Relaxed structures: amorphous Zr50Al34Hf16 oxide

A learned potential made each cell by melting and quenching, and DFT then relaxed it at 0 K.

A cell of the glass, with its volume free (Al12Hf6O66Zr18), relaxed in r2SCAN+rVV10:
102
Lattice="10.6185 0 0 0 10.6185 0 0 0 10.6185" pbc="T T T"
O 4.579 8.234 0.208
O 5.852 10.486 0.157
O 8.667 4.129 0.826
Al 7.506 7.443 0.789
Al 10.342 8.214 0.817
O 0.205 1.809 0.859
O 6.316 6.192 1.033
Al 9.384 0.776 1.148
Hf 2.255 1.309 1.167
O 7.755 1.616 1.192
O 1.409 7.794 1.178
Zr 0.175 3.832 1.26
O 9.116 7.081 1.41
O 3.113 10.021 1.447
O 9.727 9.666 1.515
O 3.593 5.776 1.622
O 2.188 3.379 1.69
O 7.018 8.719 1.802
Zr 5.17 9.726 1.958
Al 2.042 6.432 2.154
O 5.738 3.881 2.275
O 0.492 5.583 2.329
O 3.822 1.621 2.51
Hf 7.676 3.144 2.523
Zr 3.875 3.587 3.01
O 4.711 7.901 2.963
O 9.123 0.757 3.051
O 1.278 1.165 3.076
O 9.772 3.223 3.058
Zr 5.947 6.178 3.158
Zr 8.367 9.476 3.156
O 6.525 10.595 3.212
O 7.806 5.168 3.336
Zr 9.477 6.332 3.481
Al 10.361 1.699 3.757
O 2.314 6.717 3.878
O 10.032 8.269 3.919
O 7.417 7.601 4.118
O 4.23 10.196 4.083
O 6.945 2.35 4.295
O 4.765 5.206 4.425
Zr 2.666 0.789 4.459
Al 5.726 0.862 4.514
Zr 3.492 8.291 4.588
O 4.479 2.168 4.83
O 2.479 3.576 4.772
O 1.818 9.521 4.856
O 10.568 5.654 5.028
O 8.414 9.727 5.307
O 0.029 1.058 5.396
Zr 1.919 5.427 5.471
Al 6.808 8.672 5.504
O 5.281 7.751 5.564
O 9.028 3.731 5.719
Zr 10.446 9.267 5.788
O 6.139 10.424 5.867
Zr 7.091 3.261 6.075
Al 3.634 2.919 6.332
O 2.963 7.245 6.318
O 2.845 1.152 6.438
O 6.933 5.285 6.544
O 9.538 7.459 6.583
O 8.051 1.607 6.767
O 3.469 4.824 6.843
Zr 5.107 6.119 6.762
Zr 9.631 5.3 6.943
Zr 9.991 2.212 6.972
O 0.654 3.881 7.027
Al 7.599 10.534 6.98
O 5.293 2.954 7.227
O 7.073 8.608 7.299
O 1.001 6.176 7.436
O 1.155 9.187 7.507
O 9.335 9.993 7.609
Al 1.977 7.657 7.737
O 2.89 2.847 8.094
O 8.869 3.582 8.193
O 0.49 1.225 8.331
Zr 2.478 0.785 8.415
Zr 8.73 7.995 8.375
O 6.74 0.157 8.543
O 5.027 7.134 8.478
Zr 1.891 4.679 8.663
O 8.752 6.015 8.779
O 3.628 9.69 8.771
Zr 5.64 9.157 9.07
Al 10.372 10.351 9.127
Hf 4.767 3.083 9.202
O 5.902 4.888 9.349
O 2.514 7.053 9.337
O 6.665 2.571 9.716
Hf 7.832 4.33 9.666
O 10.225 8.561 9.705
O 7.291 8.091 9.834
O 3.528 4.55 9.88
O 8.985 0.448 10.023
O 0.532 4.479 10.002
O 3.498 1.635 10.119
O 1.411 10.445 10.125
Al 7.209 0.922 10.156
Hf 4.637 6.175 10.407
Hf 2.65 8.84 10.484

A cell of the glass, with its volume free (Al12Hf5O64Zr18), relaxed in r2SCAN+rVV10:
99
Lattice="10.5879 0 0 0 10.5879 0 0 0 10.5879" pbc="T T T"
Zr 2.736 1.829 0.004
O 10.533 8.119 0.019
Hf 0.281 10.161 0.078
O 0.692 1.62 0.536
Al 4.48 5.115 0.558
Zr 7.103 9.81 0.71
O 9.009 10.531 0.748
Al 10.22 3.026 0.754
O 5.755 0.83 0.901
O 5.342 6.721 0.899
O 5.574 3.988 1.405
O 2.743 7.878 1.426
O 0.577 4.258 1.472
Zr 9.261 6.92 1.494
Zr 6.881 2.483 1.618
O 8.946 2.427 1.797
O 2.907 1.229 2.003
O 3.507 5.366 2.045
O 7.973 8.343 2.016
O 0.644 10.027 2.115
O 5.623 9.058 2.234
O 8.416 5.447 2.406
O 0.406 6.92 2.535
Zr 4.573 0.197 2.719
Hf 4.469 7.308 2.703
O 7.434 0.356 2.78
Zr 9.5 0.593 2.845
Zr 1.577 5.14 2.87
O 5.294 2.003 3.098
Zr 1.512 8.519 3.134
Zr 4.668 3.962 3.313
O 7.009 3.447 3.515
Al 2.181 1.76 3.61
O 2.644 3.451 3.593
O 5.563 5.774 3.65
O 3.456 9.145 3.577
O 2.773 6.689 3.947
Zr 7.198 9.086 3.981
O 9.372 9.463 3.969
O 0.508 1.475 4.082
Hf 7.558 5.367 4.153
O 5.682 0.011 4.631
O 3.217 0.799 4.606
O 0.767 5.198 4.721
O 8.267 7.244 4.706
O 8.659 1.409 4.758
O 5.506 8.036 4.797
Zr 6.681 1.887 4.912
O 1.024 8.255 5.07
O 5.108 3.321 5.244
O 8.738 4.236 5.226
Al 10.16 1.288 5.624
Hf 3.966 9.846 5.66
Zr 9.613 8.389 5.772
Hf 2.039 6.528 5.858
O 7.751 9.528 6.012
Al 5.027 7.045 6.211
Zr 10.246 4.561 6.345
O 6.51 5.559 6.265
O 3.446 7.997 6.354
O 10.469 10.293 6.352
O 3.952 5.611 6.467
Al 5.207 4.349 6.602
O 0.046 6.67 6.731
O 6.774 2.146 6.938
O 10.394 2.51 6.891
O 1.662 4.745 7.065
O 2.67 10.429 7.279
O 5.166 10.159 7.37
Al 7.406 6.306 7.659
O 5.951 7.515 7.68
O 8.58 7.791 7.747
Al 1.015 10.069 7.673
O 8.883 5.169 7.907
Zr 6.992 9.358 7.895
O 4.73 3.616 8.108
O 1.044 8.471 8.394
Al 0.106 2.25 8.631
Zr 2.871 4.495 8.623
Al 3.791 10.161 8.677
O 0.06 0.489 8.809
Zr 6.058 1.983 8.765
O 1.781 2.716 8.925
Zr 10.266 6.871 8.854
O 7.174 0.286 9.21
O 6.77 5.687 9.212
O 4.233 1.157 9.331
O 1.474 6.046 9.398
O 4.244 8.577 9.41
Al 8.212 4.536 9.538
O 3.993 6.058 9.596
O 9.689 3.298 9.656
Al 5.597 7.129 9.678
O 6.889 8.407 9.881
Zr 2.5 7.778 10.033
O 7.146 3.117 10.067
O 2.315 10.134 10.062
O 9.16 5.876 10.335
O 3.441 3.697 10.567

A cell of the glass, with its volume free (Al12Hf6O64Zr17), relaxed in r2SCAN+rVV10:
99
Lattice="10.5388 0 0 0 10.5388 0 0 0 10.5388" pbc="T T T"
O 5.494 7.123 0.083
O 3.689 4.551 0.2
O 0.916 9.713 0.336
Zr 9.918 6.315 0.531
O 5.772 9.675 0.529
O 3.162 9.197 0.655
Hf 0.188 2.951 0.791
Al 9.995 0.027 0.858
O 4.286 1.434 0.916
Al 7.021 7.234 0.981
O 2.198 2.706 1.076
Hf 7.631 4.047 1.284
Al 1.635 8.187 1.281
O 6.672 2.192 1.362
O 0.558 4.823 1.536
O 8.388 10.536 1.451
Zr 2.412 0.399 1.704
O 7.983 5.94 1.781
O 0.449 1.111 1.852
Hf 2.529 4.886 1.928
O 10.399 7.812 1.987
O 9.104 2.827 2.079
O 2.763 6.847 2.141
Al 5.781 9.542 2.243
O 6.726 8.088 2.499
Zr 5.148 2.379 2.782
O 1.745 9.274 2.851
Zr 8.17 1.28 2.997
O 3.912 3.877 2.973
O 6.157 0.469 3.241
O 4.399 9.171 3.234
O 3.237 1.139 3.418
O 6.809 3.634 3.409
O 1.794 4.503 3.985
Zr 3.04 7.801 4.034
Zr 10.294 8.575 3.961
O 9.333 10.446 3.99
O 1.143 7.13 4.361
Zr 6.662 7.418 4.445
Zr 2.77 2.824 4.711
O 4.827 2.281 4.837
O 8.659 7.617 4.82
Zr 4.604 0.029 4.875
O 8.512 2.133 4.898
O 4.627 6.759 4.855
O 6.247 9.08 5.343
Zr 7.496 3.8 5.413
O 9.295 4.918 5.388
O 0.942 2.328 5.518
Zr 0.768 5.433 5.518
O 0.675 9.73 5.501
O 3.284 9.093 5.601
Zr 9.967 0.885 5.787
O 6.847 5.87 5.808
O 3.148 0.903 6.249
O 5.77 0.688 6.406
O 3.138 3.484 6.611
O 2.479 6.423 6.637
Al 2.085 9.997 6.622
O 10.532 7.037 6.659
Hf 8.65 6.396 6.846
O 6.312 3.168 6.941
O 8.534 0.227 7.032
Hf 4.44 6.492 6.99
Zr 4.558 2.075 7.356
O 0.678 4.609 7.372
Zr 6.59 9.707 7.357
O 0.901 0.574 7.577
O 9.723 2.506 7.628
Hf 1.374 2.657 7.653
O 7.824 7.987 7.711
O 5.188 8.2 7.693
O 8.15 4.69 7.9
O 5.298 5.161 8.198
Zr 1.263 7.083 8.348
O 2.249 9.123 8.303
Al 8.803 1.235 8.533
Al 6.639 3.852 8.649
Al 9.787 4.238 8.628
O 5.071 0.017 8.74
O 10.298 8.746 8.731
O 2.87 2.017 8.867
O 9.977 6.103 8.976
O 3.512 6.803 9.022
Al 8.622 8.667 9.113
Al 0.806 10.097 9.073
O 7.69 10.202 9.219
O 7.576 2.274 9.256
O 5.173 2.67 9.299
O 0.689 3.402 9.458
Zr 4.328 8.701 9.655
O 10.048 0.862 9.812
Al 4.831 5.628 9.876
Zr 6.225 0.984 10.233
Al 3.584 2.759 10.335
O 6.421 4.663 10.343
O 9.156 4.255 10.482
O 1.236 7.036 10.467
O 8.368 7.727 10.535

A cell of the glass, with its volume free (Al12Hf6O66Zr18), relaxed in r2SCAN+rVV10:
102
Lattice="10.4021 0 0 0 10.4021 0 0 0 10.4021" pbc="T T T"
O 2.613 2.423 0.029
O 4.8 4.268 0.135
Hf 3.011 8.188 0.093
Zr 6.469 8.237 0.376
Hf 9.96 1.505 0.531
Zr 9.505 4.69 0.555
O 7.002 2.835 0.902
O 8.183 0.754 0.966
Zr 2.984 4.253 1.079
O 2.947 6.422 1.131
O 8.589 8.318 1.06
O 1.23 8.611 1.166
Zr 3.34 0.975 1.297
O 10.296 6.337 1.504
O 5.873 6.659 1.457
O 10.326 3.154 1.616
Hf 6.272 4.61 1.58
O 4.3 8.696 1.574
O 1.095 0.901 1.801
O 5.293 1.023 1.804
O 6.648 9.359 2.048
Al 7.022 1.718 2.409
O 3.143 2.669 2.444
Al 1.522 6.451 2.414
O 8.301 5.024 2.456
Al 4.416 6.979 2.51
O 1.673 4.697 2.726
Al 8.207 9.008 2.65
O 4.524 5.099 2.84
O 3.069 10.363 3.131
O 8.61 2.173 3.213
Hf 1.194 2.682 3.174
Al 9.292 6.466 3.229
Zr 1.068 9.416 3.156
O 6.298 3.226 3.288
Hf 5.15 9.91 3.314
O 2.878 7.134 3.432
O 9.486 9.906 3.36
O 0.43 7.387 3.581
O 7.957 7.581 3.648
O 5.266 7.97 3.953
O 6.889 0.577 4.076
O 0.871 0.837 4.336
Zr 8.121 3.908 4.262
O 10.316 3.222 4.693
Zr 9.284 1.076 4.84
Zr 4.357 4.341 4.82
O 9.25 5.595 4.79
O 6.493 5.148 4.858
O 4.642 0.613 4.963
O 2.501 2.575 5.024
O 1.984 9.025 4.995
Zr 6.599 7.065 5.245
Hf 2.669 0.522 5.393
Zr 2.542 7.056 5.412
O 2.352 4.989 5.493
Al 6.115 1.46 5.663
O 7.797 2.426 5.824
O 4.491 6.245 5.844
Al 1.275 3.496 6.053
O 5.133 3.072 6.221
O 9.072 10.129 6.327
O 8.294 7.515 6.447
Al 9.548 6.122 6.451
O 0.768 7.024 6.72
O 10.358 1.956 6.848
O 6.342 0.275 7.01
O 0.15 4.543 7.038
O 5.846 8.185 7.018
O 3.62 0.739 7.185
O 3.198 8.163 7.193
O 1.39 10.248 7.209
O 8.29 5.114 7.339
Al 1.309 8.507 7.629
Zr 7.792 9.174 7.609
Zr 8.832 3.144 7.654
O 2.267 3.29 7.74
Al 4.601 6.841 7.733
Al 10.125 0.376 7.787
Zr 4.767 9.758 8.043
O 5.9 5.653 8.162
O 3.459 5.519 8.264
Zr 4.933 3.796 8.352
Zr 1.468 5.334 8.44
O 9.958 8.977 8.445
O 6.903 3.153 8.483
O 8.489 0.892 8.559
Zr 2.392 1.481 8.648
Al 7.549 5.894 8.744
O 4.828 1.838 9.136
O 7.716 7.644 9.15
O 1.587 7.529 9.157
O 9.82 6.033 9.254
O 4.684 7.86 9.33
O 0.592 0.848 9.363
O 6.315 9.877 9.455
O 9.463 3.095 9.603
Zr 6.838 1.515 9.738
O 3.23 10.159 9.8
Zr 10.024 7.807 10.177
O 1.347 4.682 10.269
O 7.598 5.23 10.381

A cell of the glass, with its volume free (Al12Hf5O64Zr18), relaxed in r2SCAN+rVV10:
99
Lattice="10.5151 0 0 0 10.5151 0 0 0 10.5151" pbc="T T T"
O 3.258 0.929 0.044
O 0.29 0.642 0.109
O 2.093 5.804 0.158
O 6.316 3.056 0.378
Al 4.764 1.985 0.455
Zr 2.968 7.667 0.838
O 6.642 8.408 0.822
O 5.69 0.336 0.937
O 1.142 3.135 0.953
Al 10.381 9.477 0.963
O 10.188 5.661 1.243
O 1.498 8.791 1.204
O 8.817 2.105 1.313
O 6.197 5.968 1.301
Zr 8.331 6.58 1.784
O 9.435 8.227 1.847
O 4.647 2.616 2.131
Zr 1.4 4.853 2.124
Zr 10.48 1.851 2.207
Zr 6.038 4.185 2.235
O 8.004 4.536 2.244
O 4.225 8.333 2.282
O 2.87 6.282 2.484
Hf 5.927 9.385 2.539
O 10.281 10.311 2.671
O 7.647 10.464 2.789
O 1.925 0.975 3.084
O 10.463 3.723 3.114
O 7.41 7.959 3.249
Al 8.914 9.205 3.344
O 2.596 3.679 3.382
Hf 3.622 1.863 3.648
O 5.239 0.422 3.808
O 6.847 3.003 3.948
O 5.676 5.631 3.985
Zr 8.685 3.944 4.085
O 8.819 6.099 4.115
Zr 3.872 7.066 4.053
Zr 1.352 9.816 4.131
O 9.307 1.901 4.294
Hf 7.351 1.032 4.487
O 1.058 5.67 4.473
O 10.25 8.398 4.463
O 2.666 8.486 4.679
O 5.429 8.543 4.68
Al 2.201 4.417 4.93
Zr 6.997 7.014 5.034
O 8.409 9.925 5.034
O 4.365 2.919 5.221
O 3.494 5.512 5.348
O 3.302 0.703 5.472
Al 4.784 10.136 5.544
Zr 10.164 6.384 5.642
O 0.436 0.083 5.746
O 1.715 2.982 5.868
O 7.384 4.979 5.867
O 9.817 4.097 5.96
Zr 5.299 4.51 6.026
Al 9.675 9.251 6.079
O 6.172 0.671 6.169
Zr 10.435 1.985 6.229
O 8.395 7.683 6.377
O 5.552 6.572 6.546
Al 3.251 2.322 6.556
O 8.359 2.04 6.727
O 0.349 7.932 6.831
O 4.348 9.323 7.121
O 3.811 3.961 7.406
Zr 8.303 4.048 7.461
O 6.389 3.301 7.607
Al 6.769 1.513 7.651
O 9.441 5.829 7.812
O 9.228 9.764 7.756
Hf 4.714 7.586 8.012
O 2.827 1.576 8.057
O 2.795 6.835 8.105
O 0.093 1.673 8.241
Al 1.417 7.946 8.205
Zr 8.843 7.814 8.494
O 1.79 9.544 8.68
O 5.63 0.627 8.781
O 6.683 8.159 8.803
O 1.326 4.104 8.895
Zr 3.571 10.361 8.852
Al 9.656 0.4 9.117
Hf 3.286 4.867 9.122
O 7.984 1.27 9.282
O 5.025 6.06 9.434
O 0.206 7.37 9.392
O 8.864 3.884 9.491
Zr 1.682 2.131 9.753
Zr 10.441 5.351 9.774
O 4.189 8.602 9.857
O 8.192 6.557 10.148
Zr 6.831 10.009 10.051
O 3.676 3.297 10.191
O 8.975 9.506 10.159
Al 6.38 6.908 10.304
Al 7.966 2.693 10.458

A cell of the glass, with its volume free (Al12Hf6O64Zr17), relaxed in r2SCAN+rVV10:
99
Lattice="10.6003 0 0 0 10.6003 0 0 0 10.6003" pbc="T T T"
Zr 2.347 3.796 0.064
O 3.834 6.196 0.093
O 8.531 7.724 0.072
O 4.929 8.613 0.09
Al 9.364 6.127 0.282
Al 2.023 6.742 0.288
Al 10.031 8.849 0.401
O 9.639 1.463 0.557
O 0.269 7.223 0.582
O 8.516 4.554 0.66
O 4.508 0.712 0.868
O 1.008 9.867 0.85
O 6.338 3.284 0.966
O 7.24 0.864 1.095
O 1.59 2.057 1.067
O 1.668 5.222 1.42
O 3.773 3.285 1.472
O 5.83 5.728 1.708
O 2.679 7.789 1.744
O 6.651 8.326 1.679
O 9.175 9.59 1.803
Zr 4.766 7.471 1.855
Al 8.803 0.761 2.025
Zr 5.694 1.696 2.174
O 9.272 6.217 2.227
Al 1.721 9.174 2.293
O 8.534 2.662 2.513
Zr 7.507 4.586 2.596
Hf 2.567 2.211 2.815
Zr 8.276 7.996 2.792
Zr 0.626 6.068 2.918
O 0.62 8.223 3.33
O 2.373 10.447 3.36
O 6.059 3.333 3.507
O 6.256 0.167 3.63
O 0.291 4.273 3.736
O 7.201 6.42 3.726
O 9.152 0.664 3.797
O 4.216 1.519 3.788
O 4.684 8.245 3.799
O 2.946 3.822 3.973
O 1.07 1.924 4.299
Zr 9.523 2.673 4.426
O 8.382 4.351 4.47
O 8.127 8.647 4.639
Hf 4.473 10.143 4.636
O 2.049 6.23 4.69
Al 1.584 0.361 4.928
O 10.002 6.631 4.892
Zr 4.695 3.506 4.952
Hf 7.706 10.575 5.073
O 5.114 5.39 5.218
Hf 0.947 7.917 5.352
Hf 1.485 4.242 5.454
Zr 8.176 6.17 5.459
O 2.837 8.694 5.482
Zr 4.081 7.022 5.636
O 0.377 9.935 5.664
O 8.06 1.89 5.837
O 3.042 0.537 5.958
O 5.893 10.015 6.082
O 10.518 3.206 6.317
O 3.003 3.477 6.543
O 5.462 2.905 6.818
O 8.049 4.701 7.008
O 0.843 5.429 6.997
O 8.311 9.899 6.974
O 5.321 7.75 7.06
O 7.786 7.229 7.271
Al 6.823 8.808 7.297
O 3.162 6.546 7.4
O 0.461 7.904 7.39
Hf 7.372 2.814 7.512
Zr 10.2 9.676 7.635
Al 2.917 0.219 7.685
Al 4.025 3.002 7.868
O 1.236 0.259 8.207
Al 1.548 6.608 8.176
Zr 10.487 4.104 8.25
Al 7.65 5.804 8.439
O 3.941 9.629 8.457
O 3.805 1.436 8.602
O 9.047 2.663 8.731
Zr 4.243 7.666 8.898
O 6.629 9.287 9.032
O 6.636 1.618 9.103
O 6.84 4.226 9.098
O 9.328 5.649 9.124
O 1.112 2.801 9.296
O 3.965 3.964 9.32
O 2.241 7.756 9.414
O 1.378 5.364 9.501
O 6.3 6.612 9.552
O 9.887 9.888 9.578
Zr 5.238 0.207 9.7
Zr 0.675 0.903 10.204
Al 6.816 8.175 10.44
Zr 5.435 4.802 10.517
Zr 8.007 2.604 10.559
